Relaxed crystal structures

Nd4Ga2O9 (P21/c), relaxed in HSE06:
{"group": "P2_1/c", "cell": {"a": 7.774, "b": 10.999, "c": 11.561, "beta": 109.04}, "sites": [["Nd", "4e", 0.0217, 0.1051, 0.2827], ["Nd", "4e", 0.1648, 0.6234, 0.5691], ["Nd", "4e", 0.3347, 0.1212, 0.9115], ["Nd", "4e", 0.4768, 0.5901, 0.1944], ["Ga", "4e", 0.1547, 0.1837, 0.6149], ["Ga", "4e", 0.2832, 0.6864, 0.873], ["O", "4e", 0.0675, 0.01, 0.897], ["O", "4e", 0.068, 0.7485, 0.8868], ["O", "4e", 0.1384, 0.2282, 0.4606], ["O", "4e", 0.2035, 0.0295, 0.6771], ["O", "4e", 0.2662, 0.7277, 0.2322], ["O", "4e", 0.2812, 0.5268, 0.8328], ["O", "4e", 0.2844, 0.2256, 0.2485], ["O", "4e", 0.4227, 0.0049, 0.1048], ["O", "4e", 0.4268, 0.7332, 0.0241]]}

Lu4In2O9 (P-3c1), relaxed in HSE06:
{"group": "P-3c1", "cell": {"a": 5.59, "c": 14.869}, "sites": [["Lu", "4c", 0, 0, 0.3567], ["Lu", "4d", "1/3", "2/3", 0.0237], ["In", "4d", "1/3", "2/3", 0.3104], ["O", "6f", 0.3018, 0, 0.25], ["O", "12g", 0.9601, 0.3324, 0.5836]]}

Sc4In2O9 (P-3c1), relaxed in HSE06:
{"group": "P-3c1", "cell": {"a": 5.376, "c": 14.385}, "sites": [["Sc", "4c", 0, 0, 0.3569], ["Sc", "4d", "1/3", "2/3", 0.0208], ["In", "4d", "1/3", "2/3", 0.3104], ["O", "6f", 0.2894, 0, 0.25], ["O", "12g", 0.9712, 0.334, 0.5816]]}

Y4In2O9 (Cmc21), relaxed in HSE06:
{"group": "Cmc2_1", "cell": {"a": 10.92, "b": 6.311, "c": 12.396}, "sites": [["Y", "4a", 0, 0.003, 0.272], ["Y", "8b", 0.3337, 0.0041, 0.2378], ["Y", "4a", 0, 0.3323, 0.0025], ["In", "8b", 0.1673, 0.8343, 0.0027], ["O", "4a", 0, 0.3092, 0.179], ["O", "8b", 0.1539, 0.8513, 0.1726], ["O", "4a", 0, 0.3542, 0.8277], ["O", "8b", 0.1833, 0.8172, 0.8346], ["O", "4a", 0, 0.9919, 0.9696], ["O", "8b", 0.3312, 0.0044, 0.0301]]}

Lu4In2O9 (C2/c), relaxed in HSE06:
{"group": "C2/c", "cell": {"a": 16.461, "b": 10.384, "c": 10.308, "beta": 110.11}, "sites": [["In", "4e", 0, 0.018, 0.25], ["In", "4e", 0, 0.5375, 0.25], ["In", "8f", 0.1707, 0.2458, 0.8414], ["Lu", "8f", 0.985, 0.2496, 0.9908], ["Lu", "8f", 0.1686, 0.9873, 0.0981], ["Lu", "8f", 0.1648, 0.4868, 0.0564], ["Lu", "8f", 0.1625, 0.745, 0.8444], ["O", "8f", 0.076, 0.8765, 0.194], ["O", "8f", 0.0955, 0.1492, 0.1511], ["O", "8f", 0.1063, 0.6056, 0.1783], ["O", "8f", 0.0829, 0.8923, 0.9233], ["O", "8f", 0.0799, 0.3421, 0.9236], ["O", "8f", 0.066, 0.616, 0.888], ["O", "8f", 0.2603, 0.868, 0.2595], ["O", "8f", 0.2535, 0.8744, 0.9769], ["O", "8f", 0.237, 0.1268, 0.024]]}

Lu2O3 (C2/c), relaxed in HSE06:
{"group": "C2/c", "cell": {"a": 16.492, "b": 10.495, "c": 10.37, "beta": 109.35}, "sites": [["Lu", "4e", 0, 0.026, 0.25], ["Lu", "4e", 0, 0.536, 0.25], ["Lu", "8f", 0.1708, 0.2455, 0.842], ["Lu", "8f", 0.9843, 0.2498, 0.9906], ["Lu", "8f", 0.1679, 0.9846, 0.0996], ["Lu", "8f", 0.1646, 0.4887, 0.0576], ["Lu", "8f", 0.1633, 0.7449, 0.8472], ["O", "8f", 0.0739, 0.876, 0.1897], ["O", "8f", 0.0928, 0.1465, 0.1558], ["O", "8f", 0.1044, 0.6066, 0.1762], ["O", "8f", 0.0861, 0.888, 0.9275], ["O", "8f", 0.0813, 0.3438, 0.9289], ["O", "8f", 0.0673, 0.6173, 0.8889], ["O", "8f", 0.2614, 0.8709, 0.2597], ["O", "8f", 0.2545, 0.873, 0.9764], ["O", "8f", 0.235, 0.1249, 0.0243]]}

Sc4Ga2O9 (Cmc21), relaxed in HSE06:
{"group": "Cmc2_1", "cell": {"a": 9.985, "b": 5.773, "c": 11.695}, "sites": [["Sc", "4a", 0, 0.0042, 0.272], ["Sc", "8b", 0.3324, 0.005, 0.2384], ["Sc", "4a", 0, 0.3331, 0.0015], ["Ga", "8b", 0.1674, 0.8344, 0.0013], ["O", "4a", 0, 0.3119, 0.1751], ["O", "8b", 0.1552, 0.8493, 0.1683], ["O", "4a", 0, 0.3507, 0.8297], ["O", "8b", 0.1815, 0.8202, 0.8364], ["O", "4a", 0, 0.9849, 0.9755], ["O", "8b", 0.3275, 0.0084, 0.0201]]}

Sc4Ga2O9 (Cmc21), relaxed in PBE0:
{"group": "Cmc2_1", "cell": {"a": 9.984, "b": 5.772, "c": 11.695}, "sites": [["Sc", "4a", 0, 0.0042, 0.272], ["Sc", "8b", 0.3324, 0.005, 0.2383], ["Sc", "4a", 0, 0.3331, 0.0015], ["Ga", "8b", 0.1674, 0.8344, 0.0013], ["O", "4a", 0, 0.3118, 0.1751], ["O", "8b", 0.1551, 0.8493, 0.1683], ["O", "4a", 0, 0.3508, 0.8297], ["O", "8b", 0.1815, 0.8202, 0.8364], ["O", "4a", 0, 0.9849, 0.9755], ["O", "8b", 0.3274, 0.0084, 0.0202]]}

Ho4In2O9 (Cmc21), relaxed in HSE06:
{"group": "Cmc2_1", "cell": {"a": 10.875, "b": 6.285, "c": 12.345}, "sites": [["Ho", "4a", 0, 0.0022, 0.272], ["Ho", "8b", 0.334, 0.0034, 0.2367], ["Ho", "4a", 0, 0.3322, 0.0022], ["In", "8b", 0.1672, 0.8342, 0.0023], ["O", "4a", 0, 0.3072, 0.1789], ["O", "8b", 0.1532, 0.8514, 0.1726], ["O", "4a", 0, 0.3566, 0.8272], ["O", "8b", 0.1841, 0.8168, 0.834], ["O", "4a", 0, 0.9934, 0.9681], ["O", "8b", 0.332, 0.0034, 0.0314]]}

Sc4In2O9 (P321), relaxed in HSE06:
{"group": "P321", "cell": {"a": 5.379, "c": 14.346}, "sites": [["In", "2c", 0, 0, 0.1097], ["In", "2d", "1/3", "2/3", 0.0628], ["Sc", "2c", 0, 0, 0.3956], ["Sc", "2d", "1/3", "2/3", 0.2761], ["Sc", "2d", "1/3", "2/3", 0.5591], ["Sc", "2d", "1/3", "2/3", 0.7671], ["O", "3e", 0.2964, 0, 0], ["O", "3f", 0.7017, 0, 0.5], ["O", "6g", 0.9662, 0.3339, 0.3364], ["O", "6g", 0.0307, 0.6587, 0.1723]]}

Lu4Ga2O9 (P21/c), relaxed in HSE06:
{"group": "P2_1/c", "cell": {"a": 7.221, "b": 10.421, "c": 11.227, "beta": 107.61}, "sites": [["Lu", "4e", 0.0186, 0.1195, 0.2792], ["Lu", "4e", 0.155, 0.6268, 0.5584], ["Lu", "4e", 0.3405, 0.1193, 0.9187], ["Lu", "4e", 0.481, 0.6073, 0.2014], ["Ga", "4e", 0.1576, 0.1631, 0.605], ["Ga", "4e", 0.2916, 0.6668, 0.8759], ["O", "4e", 0.0648, 0.0064, 0.8905], ["O", "4e", 0.0676, 0.7441, 0.8879], ["O", "4e", 0.1316, 0.2358, 0.4528], ["O", "4e", 0.1915, -0.004, 0.6504], ["O", "4e", 0.2666, 0.7498, 0.227], ["O", "4e", 0.288, 0.4973, 0.8476], ["O", "4e", 0.2971, 0.2538, 0.2482], ["O", "4e", 0.4222, 0.01, 0.1065], ["O", "4e", 0.4335, 0.7336, 0.0248]]}
